Relaxed surfaces of CuIr2B (P63/mmc)

Miller indices refer to the conventional cell with roughly a = 2.8 Å, c = 14.0 Å. A slab's termination, or an adsorbate's site, needn't be the most stable one. Unless it was free, the lattice is the bulk crystal's, which may come from another functional.

A (0001) slab (2 B, 2 Cu and 4 Ir atoms), relaxed in r2SCAN with the first 3 atoms held:
8
Lattice="2.7482 0 0 -1.3741 2.38 0 0 0 26.7328" pbc="T T F"
Cu 0 0 12.288
Ir 0 1.587 14.445
B 1.374 0.793 15.93
Ir 1.374 0.793 7.149
B 0 1.587 8.606
Ir 1.374 0.793 10.149
Ir 0 1.587 17.416
Cu 0 0 19.546
